Relaxed structures from a DFT study of these cases:
- the reaction N-H* + MoF6 → N-MoF5* + HF on AlN(0001), with NH2 on three in four of the top Al atoms and NH3 on the rest
- MoF6 adsorbed on AlN(0001), with NH2 on three in four of the top Al atoms and NH3 on the rest

They can include metastable forms and reference structures, such as a clean host or a free molecule. Learned potentials proposed many of the starting structures, and made any amorphous part.

A slab (Al48H36N60), relaxed in r2SCAN+rVV10 with the first 57 atoms held:
144
Lattice="10.7517 0 0 -5.3759 9.3113 0 0 0 30" pbc="T T F"
H 1.787 0.009 6
H -0.886 1.552 6
H 1.786 3.095 6
H 7.163 3.113 6
H 4.49 4.656 6
H 1.787 6.216 6
H 7.163 6.199 6
H -0.885 7.759 6
H 1.787 9.303 6
N 7.169 0.002 7.022
N 4.48 1.552 7.023
N 9.854 1.552 7.022
N 1.793 3.106 7.022
N 7.169 3.103 7.022
N -0.896 4.656 7.023
N 4.478 4.656 7.022
N -3.583 6.209 7.023
N 1.793 6.206 7.022
N -0.897 7.76 7.023
N 4.48 7.759 7.023
N -3.583 9.31 7.023
Al 3.621 0.063 7.587
Al 0.896 1.552 7.617
Al 6.199 1.552 7.587
Al 3.62 3.041 7.587
Al -1.755 3.167 7.587
Al 0.823 4.656 7.587
Al 6.272 4.656 7.617
Al -1.755 6.144 7.587
Al 3.62 6.271 7.587
Al 0.896 7.76 7.617
Al 6.199 7.759 7.587
Al 3.621 9.248 7.587
N 3.584 0 9.482
N 8.96 0 9.482
N 0.896 1.552 9.482
N 6.272 1.552 9.482
N -1.792 3.104 9.482
N 3.584 3.104 9.482
N 0.896 4.656 9.482
N 6.272 4.656 9.482
N -1.792 6.207 9.482
N 3.584 6.207 9.482
N -4.48 7.759 9.482
N 0.896 7.759 9.482
Al 1.792 0 10.07
Al 7.168 0 10.07
Al -0.896 1.552 10.07
Al 4.48 1.552 10.07
Al 1.792 3.104 10.07
Al 7.168 3.104 10.07
Al -0.896 4.656 10.07
Al 4.48 4.656 10.07
Al -3.584 6.207 10.07
Al 1.792 6.207 10.07
Al -0.896 7.759 10.07
Al 4.48 7.759 10.07
N 4.481 4.652 11.948
N 7.166 6.204 11.942
N -0.892 7.761 11.949
N 1.787 9.308 11.95
N 1.79 0.007 11.95
N -0.891 1.551 11.953
N 4.474 1.551 11.95
N 1.789 3.1 11.954
N 7.167 3.104 11.956
N -0.891 4.657 11.96
N 1.793 6.211 11.951
N 4.479 7.761 11.958
Al 3.582 -0.001 12.576
Al 8.952 0.007 12.566
Al 6.259 1.545 12.563
Al 0.897 1.552 12.593
Al -1.786 3.099 12.556
Al 3.581 3.099 12.576
Al 0.909 4.658 12.569
Al 6.268 4.661 12.56
Al -1.795 6.215 12.556
Al 3.585 6.202 12.559
Al -4.47 7.762 12.554
Al 0.896 7.759 12.58
N 8.95 0.004 14.449
N 6.259 1.553 14.439
N 6.269 4.656 14.438
N -1.799 6.21 14.434
N 3.6 6.203 14.444
N -4.467 7.748 14.428
N 0.892 1.553 14.475
N -1.79 3.105 14.451
N 3.576 3.104 14.454
N 0.908 4.67 14.456
N 0.898 7.756 14.457
N -1.797 9.299 14.45
Al 7.162 3.099 14.962
Al -0.893 4.665 14.969
Al 4.495 7.767 14.956
Al 7.157 0.004 15.085
Al 4.462 1.54 15.094
Al 9.856 1.543 15.107
Al 1.787 3.105 15.096
Al 4.479 4.643 15.054
Al 1.813 6.227 15.08
Al 7.17 6.196 15.064
Al -0.893 7.757 15.07
Al -3.582 9.306 15.088
N 7.108 0.193 16.927
N 4.454 1.38 16.921
N 9.809 1.436 16.946
N 7.023 3.009 16.9
N 1.585 3.109 16.946
N 4.564 4.497 16.919
N -0.784 4.757 16.906
N 7.119 6.138 16.914
N 1.985 6.355 16.926
N -0.857 7.563 16.932
N 4.5 7.805 16.893
N -3.59 9.297 16.937
H 6.112 3.463 17.133
H -0.705 5.79 17.126
H 6.14 0.414 17.199
H 3.612 0.897 17.237
H 7.043 1.999 17.16
H 0.04 4.197 17.188
H 5.335 7.322 17.241
H 3.62 7.359 17.205
H 4.537 8.8 17.18
H 0.965 0.456 17.305
H 3.843 3.875 17.266
H -0.069 8.097 17.282
H -3.618 8.366 17.338
H 8.912 1.268 17.385
H 1.888 2.246 17.389
H 7.741 3.469 17.436
H -1.586 4.425 17.418
H 6.595 5.427 17.399
H 2.493 5.612 17.383
H -1.644 8.033 17.37
H -0.371 2.07 17.488
H 1.986 3.863 17.484
H 4.574 5.309 17.52
H -2.841 6.41 17.48
H 1.172 6.566 17.488
H 2.059 8.741 17.505
H 4.617 2.148 17.554

A slab (Al48F5H35MoN60), relaxed in r2SCAN+rVV10 with the first 57 atoms held:
149
Lattice="10.7517 0 0 -5.3759 9.3113 0 0 0 30" pbc="T T F"
H 1.787 0.009 6
H -0.886 1.552 6
H 1.786 3.095 6
H 7.163 3.113 6
H 4.49 4.656 6
H 1.787 6.216 6
H 7.163 6.199 6
H -0.885 7.759 6
H 1.787 9.303 6
N 7.169 0.002 7.022
N 4.48 1.552 7.023
N 9.854 1.552 7.022
N 1.793 3.106 7.022
N 7.169 3.103 7.022
N -0.896 4.656 7.023
N 4.478 4.656 7.022
N -3.583 6.209 7.023
N 1.793 6.206 7.022
N -0.897 7.76 7.023
N 4.48 7.759 7.023
N -3.583 9.31 7.023
Al 3.621 0.063 7.587
Al 0.896 1.552 7.617
Al 6.199 1.552 7.587
Al 3.62 3.041 7.587
Al -1.755 3.167 7.587
Al 0.823 4.656 7.587
Al 6.272 4.656 7.617
Al -1.755 6.144 7.587
Al 3.62 6.271 7.587
Al 0.896 7.76 7.617
Al 6.199 7.759 7.587
Al 3.621 9.248 7.587
N 3.584 0 9.482
N 8.96 0 9.482
N 0.896 1.552 9.482
N 6.272 1.552 9.482
N -1.792 3.104 9.482
N 3.584 3.104 9.482
N 0.896 4.656 9.482
N 6.272 4.656 9.482
N -1.792 6.207 9.482
N 3.584 6.207 9.482
N -4.48 7.759 9.482
N 0.896 7.759 9.482
Al 1.792 0 10.07
Al 7.168 0 10.07
Al -0.896 1.552 10.07
Al 4.48 1.552 10.07
Al 1.792 3.104 10.07
Al 7.168 3.104 10.07
Al -0.896 4.656 10.07
Al 4.48 4.656 10.07
Al -3.584 6.207 10.07
Al 1.792 6.207 10.07
Al -0.896 7.759 10.07
Al 4.48 7.759 10.07
N 1.791 0.007 11.942
N 1.792 3.102 11.949
N -0.897 4.65 11.95
N 4.484 4.655 11.949
N 7.163 6.2 11.943
N -0.886 7.759 11.946
N 9.857 1.546 11.955
N 4.485 1.556 11.964
N 7.162 3.101 11.954
N 1.789 6.215 11.961
N 4.477 7.766 11.958
N 1.79 9.31 11.951
Al -1.795 6.209 12.547
Al 8.947 0.004 12.585
Al 6.284 1.545 12.587
Al 0.897 1.553 12.579
Al 3.582 3.11 12.569
Al 8.954 3.096 12.564
Al 0.894 4.65 12.552
Al 6.271 4.651 12.584
Al 3.593 6.206 12.553
Al -4.472 7.762 12.551
Al 0.897 7.775 12.585
Al -1.794 9.306 12.551
N 8.955 3.096 14.439
N 0.889 4.658 14.441
N -1.793 6.209 14.412
N 3.591 6.205 14.438
N -4.469 7.764 14.419
N -1.792 9.302 14.418
N 6.285 1.53 14.483
N 0.903 1.559 14.453
N 3.578 3.112 14.457
N 6.264 4.65 14.461
N 0.905 7.771 14.479
N 3.561 9.308 14.479
Al 4.476 1.544 14.97
Al -0.918 4.656 14.98
Al 1.789 6.204 14.96
Al 4.495 7.76 14.982
Al 1.799 0.002 15.059
Al -0.89 1.551 15.078
Al 1.78 3.105 15.092
Al 7.172 3.104 15.105
Al 4.485 4.648 15.09
Al -3.58 6.207 15.057
Al -0.905 7.758 15.062
Al 1.793 9.309 15.192
N 1.894 0.122 16.908
N -0.818 1.418 16.893
N 4.368 1.455 16.873
N 1.636 3.19 16.936
N 7.216 3.218 16.932
N -0.959 4.677 16.912
N 4.374 4.784 16.944
N 1.953 6.222 16.886
N 7.092 6.24 16.904
N -0.907 7.659 16.886
N 4.716 7.815 16.88
H 3.428 1.029 17.103
H 2.875 5.742 17.09
H 5.602 7.298 17.096
H 4.85 8.82 17.096
N 1.81 9.211 17.135
H -1.831 4.203 17.212
H -0.982 5.659 17.236
H 2.02 7.196 17.197
H 1.042 0.557 17.257
H 5.069 0.844 17.289
H -0.143 4.162 17.273
H 7.123 5.295 17.28
H -2.869 6.704 17.337
H 9.104 1.211 17.429
H -0.307 2.113 17.422
H 1.766 2.32 17.437
H 4.467 2.328 17.372
H 6.359 3.491 17.395
H 5.101 5.316 17.41
H -0.047 7.685 17.413
H -1.542 8.212 17.444
H -3.401 8.582 17.449
H 7.63 2.501 17.513
H 2.167 3.877 17.451
H 1.243 5.817 17.485
H 4.094 4.056 17.583
H 4.03 7.522 17.571
Mo 1.795 9.179 18.929
F 5.539 0.792 19.131
F 8.172 1.46 19.116
F 0.828 7.542 19.085
F 3.336 8.081 19.117
F 1.815 9.193 20.841

A slab (Al48F5H35MoN60), relaxed in r2SCAN+rVV10 with the first 57 atoms held:
149
Lattice="10.7517 0 0 -5.3759 9.3113 0 0 0 30" pbc="T T F"
H 1.787 0.009 6
H -0.886 1.552 6
H 1.786 3.095 6
H 7.163 3.113 6
H 4.49 4.656 6
H 1.787 6.216 6
H 7.163 6.199 6
H -0.885 7.759 6
H 1.787 9.303 6
N 7.169 0.002 7.022
N 4.48 1.552 7.023
N 9.854 1.552 7.022
N 1.793 3.106 7.022
N 7.169 3.103 7.022
N -0.896 4.656 7.023
N 4.478 4.656 7.022
N -3.583 6.209 7.023
N 1.793 6.206 7.022
N -0.897 7.76 7.023
N 4.48 7.759 7.023
N -3.583 9.31 7.023
Al 3.621 0.063 7.587
Al 0.896 1.552 7.617
Al 6.199 1.552 7.587
Al 3.62 3.04 7.587
Al -1.755 3.167 7.587
Al 0.823 4.656 7.587
Al 6.272 4.656 7.617
Al -1.755 6.144 7.587
Al 3.62 6.271 7.587
Al 0.896 7.76 7.617
Al 6.199 7.759 7.587
Al 3.621 9.248 7.587
N 3.584 0 9.482
N 8.96 0 9.482
N 0.896 1.552 9.482
N 6.272 1.552 9.482
N -1.792 3.104 9.482
N 3.584 3.104 9.482
N 0.896 4.656 9.482
N 6.272 4.656 9.482
N -1.792 6.208 9.482
N 3.584 6.208 9.482
N -4.48 7.759 9.482
N 0.896 7.759 9.482
Al 1.792 0 10.07
Al 7.168 0 10.07
Al -0.896 1.552 10.07
Al 4.48 1.552 10.07
Al 1.792 3.104 10.07
Al 7.168 3.104 10.07
Al -0.896 4.656 10.07
Al 4.48 4.656 10.07
Al -3.584 6.208 10.07
Al 1.792 6.208 10.07
Al -0.896 7.759 10.07
Al 4.48 7.759 10.07
N 1.795 0.002 11.946
N 7.164 0.002 11.948
N 1.794 3.103 11.947
N 7.162 3.105 11.949
N -0.895 4.653 11.947
N 4.481 4.655 11.949
N 7.158 6.209 11.944
N -0.891 1.542 11.95
N 4.484 1.55 11.965
N 1.791 6.217 11.96
N -0.887 7.756 11.953
N 4.477 7.764 11.959
Al 8.957 3.094 12.547
Al -1.803 6.205 12.55
Al 8.945 0.001 12.577
Al 0.903 1.55 12.574
Al 6.281 1.549 12.58
Al 3.583 3.107 12.567
Al 0.898 4.653 12.551
Al 6.271 4.658 12.577
Al 3.592 6.206 12.561
Al -4.478 7.767 12.572
Al 0.9 7.776 12.585
Al -1.794 9.303 12.566
N 0.915 1.557 14.44
N 8.963 3.088 14.411
N 0.898 4.661 14.436
N 6.266 4.661 14.447
N -1.815 6.189 14.418
N 3.589 6.202 14.449
N -1.782 9.291 14.447
N 6.284 1.549 14.476
N 3.586 3.1 14.455
N -4.487 7.779 14.453
N 0.912 7.781 14.479
N 3.552 9.308 14.466
Al -0.878 1.547 15.037
Al 4.482 1.54 14.978
Al -0.91 4.642 14.967
Al 1.787 6.211 14.986
Al 4.471 7.764 15.003
Al 1.805 0.013 15.101
Al 1.789 3.102 15.084
Al 7.183 3.125 15.07
Al 4.489 4.641 15.083
Al 7.151 6.212 15.081
Al -0.9 7.718 15.052
Al 7.163 0.017 15.174
N -0.783 1.37 16.839
N -0.787 7.464 16.846
N 1.954 0.103 16.926
N 4.5 1.496 16.917
N 1.672 3.131 16.934
N 7.289 3.314 16.887
N -0.908 4.569 16.889
N 4.375 4.727 16.935
N 1.929 6.093 16.906
N 6.997 6.318 16.915
N 4.536 7.86 16.935
N 7.114 0.085 17.117
H 2.86 5.618 17.099
H 4.722 8.88 17.099
H -0.113 3.997 17.213
H -1.814 4.142 17.169
H -0.841 5.541 17.223
H 5.353 7.304 17.23
H 4.601 0.54 17.262
H 3.604 1.819 17.282
H 1.708 2.188 17.312
H 5.12 5.291 17.339
H 1.213 5.522 17.34
H -3.516 7.217 17.316
H 9.124 1.245 17.376
H -0.195 1.976 17.391
H 5.262 2.013 17.36
H 6.511 3.729 17.38
H 1.918 6.965 17.434
H -1.602 7.344 17.429
H -0.088 7.905 17.422
H -2.657 9.017 17.449
H 1.161 0.225 17.538
H 7.621 2.561 17.471
H 2.277 3.703 17.504
H 4.283 3.912 17.522
H 7.352 5.584 17.512
H 3.766 7.628 17.559
Mo 7.051 0.161 18.899
F 2.508 7.732 19.01
F 6.239 1.869 19.074
F -0.099 8.814 19.055
F 8.676 1.057 19.179
F 1.666 9.26 20.802

A slab (Al48F6H36MoN60), relaxed in r2SCAN+rVV10 with the first 57 atoms held:
151
Lattice="10.7517 0 0 -5.3759 9.3113 0 0 0 30" pbc="T T F"
H 1.787 0.009 6
H -0.886 1.552 6
H 1.786 3.095 6
H 7.163 3.113 6
H 4.49 4.656 6
H 1.787 6.216 6
H 7.163 6.199 6
H -0.885 7.759 6
H 1.787 9.303 6
N 7.169 0.002 7.022
N 4.48 1.552 7.023
N 9.854 1.552 7.022
N 1.793 3.106 7.022
N 7.169 3.103 7.022
N -0.896 4.656 7.023
N 4.478 4.656 7.022
N -3.583 6.209 7.023
N 1.793 6.206 7.022
N -0.897 7.76 7.023
N 4.48 7.759 7.023
N -3.583 9.31 7.023
Al 3.621 0.063 7.587
Al 0.896 1.552 7.617
Al 6.199 1.552 7.587
Al 3.62 3.041 7.587
Al -1.755 3.167 7.587
Al 0.823 4.656 7.587
Al 6.272 4.656 7.617
Al -1.755 6.144 7.587
Al 3.62 6.271 7.587
Al 0.896 7.76 7.617
Al 6.199 7.759 7.587
Al 3.621 9.248 7.587
N 3.584 0 9.482
N 8.96 0 9.482
N 0.896 1.552 9.482
N 6.272 1.552 9.482
N -1.792 3.104 9.482
N 3.584 3.104 9.482
N 0.896 4.656 9.482
N 6.272 4.656 9.482
N -1.792 6.207 9.482
N 3.584 6.207 9.482
N -4.48 7.759 9.482
N 0.896 7.759 9.482
Al 1.792 0 10.07
Al 7.168 0 10.07
Al -0.896 1.552 10.07
Al 4.48 1.552 10.07
Al 1.792 3.104 10.07
Al 7.168 3.104 10.07
Al -0.896 4.656 10.07
Al 4.48 4.656 10.07
Al -3.584 6.207 10.07
Al 1.792 6.207 10.07
Al -0.896 7.759 10.07
Al 4.48 7.759 10.07
N 1.794 0.005 11.946
N 4.482 4.656 11.948
N 7.165 6.201 11.946
N 1.793 9.309 11.948
N -0.893 1.55 11.953
N 4.486 1.552 11.959
N 1.792 3.1 11.95
N 7.159 3.103 11.955
N -0.898 4.655 11.952
N 1.784 6.214 11.953
N -0.891 7.765 11.953
N 4.481 7.759 11.957
Al 3.583 0.004 12.573
Al 8.953 -0.001 12.563
Al 0.901 1.549 12.573
Al 6.279 1.541 12.587
Al 3.588 3.104 12.567
Al 8.95 3.102 12.551
Al 0.896 4.653 12.553
Al 6.269 4.656 12.585
Al -1.796 6.215 12.557
Al 3.581 6.201 12.553
Al -4.469 7.76 12.558
Al 0.896 7.773 12.586
N 3.588 3.103 14.445
N 8.952 3.1 14.43
N 0.892 4.654 14.439
N -1.794 6.213 14.432
N 3.567 6.204 14.434
N -4.465 7.762 14.43
N 3.581 0.01 14.455
N 8.966 0 14.451
N 6.29 1.523 14.477
N 0.894 1.551 14.453
N 6.263 4.66 14.463
N 0.903 7.775 14.469
Al 4.494 1.549 15.034
Al 9.853 1.553 14.993
Al -0.91 4.659 14.974
Al 1.784 6.213 15.007
Al 4.49 7.753 14.971
Al 1.793 0 15.09
Al 1.799 3.103 15.066
Al 7.155 3.101 15.082
Al 4.471 4.656 15.086
Al -3.581 6.208 15.08
Al -0.9 7.767 15.073
Al 1.819 9.295 15.173
N 4.612 7.576 16.842
N 1.868 0.091 16.929
N -0.876 1.713 16.904
N 4.468 1.686 16.948
N 1.662 3.067 16.921
N 7.218 3.244 16.904
N -1.031 4.622 16.914
N 4.456 4.593 16.934
N 1.539 6.108 16.912
N 7.092 6.25 16.919
N -0.856 7.646 16.889
H 5.474 7.025 17.023
N 1.982 9.195 17.032
H -1.954 4.162 17.138
H 0.615 6.586 17.051
H 1.762 2.081 17.187
H -0.043 2.251 17.182
H 4.489 2.707 17.163
H 1.419 5.145 17.217
H 3.582 1.326 17.304
H 9.072 2.225 17.267
H 6.406 3.708 17.291
H -1.043 5.573 17.287
H 3.865 7.045 17.282
H -0.267 4.111 17.358
H 5.213 5.118 17.359
H -3.486 7.102 17.432
H -1.663 7.329 17.405
H -2.712 8.951 17.362
H 7.337 2.456 17.541
H 2.353 3.522 17.503
H 3.646 4.851 17.48
H 7.303 5.459 17.508
H -0.289 8.181 17.541
H 4.622 8.371 17.502
H 1.108 0.054 17.595
H 9.843 0.902 17.558
H 5.194 1.265 17.552
H 2.117 6.576 17.648
F 2.886 7.274 18.808
Mo 2.112 9.152 18.817
F 4.193 9.243 18.756
F 8.058 1.695 18.979
F 5.873 0.909 19.058
F 0.668 7.911 19.104
F 2.425 9.065 20.687

A slab (Al48H36N60), relaxed in r2SCAN+rVV10 with the first 57 atoms held:
144
Lattice="10.7517 0 0 -5.3759 9.3113 0 0 0 30" pbc="T T F"
H 1.787 0.009 6
H -0.886 1.552 6
H 1.786 3.095 6
H 7.163 3.113 6
H 4.49 4.656 6
H 1.787 6.216 6
H 7.163 6.199 6
H -0.885 7.759 6
H 1.787 9.303 6
N 7.169 0.002 7.022
N 4.48 1.552 7.023
N 9.854 1.552 7.022
N 1.793 3.106 7.022
N 7.169 3.103 7.022
N -0.896 4.656 7.023
N 4.478 4.656 7.022
N -3.583 6.209 7.023
N 1.793 6.206 7.022
N -0.897 7.76 7.023
N 4.48 7.759 7.023
N -3.583 9.31 7.023
Al 3.621 0.063 7.587
Al 0.896 1.552 7.617
Al 6.199 1.552 7.587
Al 3.62 3.041 7.587
Al -1.755 3.167 7.587
Al 0.823 4.656 7.587
Al 6.272 4.656 7.617
Al -1.755 6.144 7.587
Al 3.62 6.271 7.587
Al 0.896 7.76 7.617
Al 6.199 7.759 7.587
Al 3.621 9.248 7.587
N 3.584 0 9.482
N 8.96 0 9.482
N 0.896 1.552 9.482
N 6.272 1.552 9.482
N -1.792 3.104 9.482
N 3.584 3.104 9.482
N 0.896 4.656 9.482
N 6.272 4.656 9.482
N -1.792 6.207 9.482
N 3.584 6.207 9.482
N -4.48 7.759 9.482
N 0.896 7.759 9.482
Al 1.792 0 10.07
Al 7.168 0 10.07
Al -0.896 1.552 10.07
Al 4.48 1.552 10.07
Al 1.792 3.104 10.07
Al 7.168 3.104 10.07
Al -0.896 4.656 10.07
Al 4.48 4.656 10.07
Al -3.584 6.207 10.07
Al 1.792 6.207 10.07
Al -0.896 7.759 10.07
Al 4.48 7.759 10.07
N -0.889 1.549 11.946
N 7.167 3.111 11.946
N 1.786 9.307 11.946
N 1.794 0.005 11.952
N 4.478 1.551 11.958
N 1.788 3.102 11.952
N -0.896 4.658 11.958
N 4.483 4.653 11.952
N 1.793 6.212 11.952
N 7.163 6.207 11.952
N -0.893 7.755 11.951
N 4.481 7.758 11.958
Al 8.954 0.004 12.553
Al 0.897 1.552 12.582
Al 6.278 1.555 12.553
Al 3.578 3.107 12.566
Al 8.959 3.097 12.553
Al 0.902 4.66 12.567
Al 6.271 4.657 12.582
Al -1.8 6.211 12.567
Al 3.584 6.2 12.567
Al -4.473 7.765 12.566
Al 0.895 7.758 12.582
Al -1.79 9.303 12.567
N 8.947 0.004 14.427
N 6.282 1.561 14.428
N 8.963 3.091 14.428
N 0.898 1.551 14.461
N 3.572 3.101 14.451
N 0.899 4.668 14.451
N 6.272 4.658 14.461
N -1.811 6.203 14.453
N 3.593 6.199 14.451
N -4.474 7.779 14.452
N 0.894 7.758 14.461
N -1.778 9.297 14.452
Al 4.489 1.551 14.969
Al -0.902 4.648 14.969
Al 4.477 7.768 14.968
Al 1.81 0.018 15.084
Al 7.159 0.006 15.062
Al 9.855 1.542 15.064
Al 1.779 3.109 15.088
Al 7.177 3.109 15.063
Al 4.483 4.642 15.089
Al 1.803 6.217 15.088
Al 7.144 6.214 15.085
Al -0.89 7.735 15.085
N 7.037 0.023 16.923
N 1.954 0.153 16.927
N 9.902 1.425 16.924
N 4.583 1.545 16.9
N 1.629 3.156 16.933
N 7.254 3.205 16.924
N 4.516 4.488 16.933
N -0.952 4.568 16.9
N 1.922 6.322 16.932
N 6.957 6.268 16.928
N -0.842 7.545 16.928
N 4.434 7.853 16.899
H 5.417 0.984 17.174
H -0.022 1.93 17.239
H 4.693 2.52 17.207
H 6.403 3.668 17.239
H -0.161 3.985 17.207
H -1.855 4.125 17.174
H 3.534 7.463 17.208
H 1.685 8.366 17.24
H 4.503 8.857 17.172
H 3.712 1.154 17.269
H -0.857 5.517 17.271
H 5.207 7.295 17.271
H 7.821 0.453 17.4
H 9.139 1.887 17.405
H 7.234 2.312 17.4
H 1.807 4.015 17.43
H 3.684 4.211 17.431
H 2.582 5.739 17.424
H -3.59 7.139 17.398
H -1.697 7.286 17.399
H -2.769 8.848 17.39
H 1.133 0.262 17.508
H 1.972 2.363 17.46
H 5.031 5.18 17.462
H 7.269 5.499 17.506
H 1.065 6.415 17.462
H -0.33 8.198 17.506
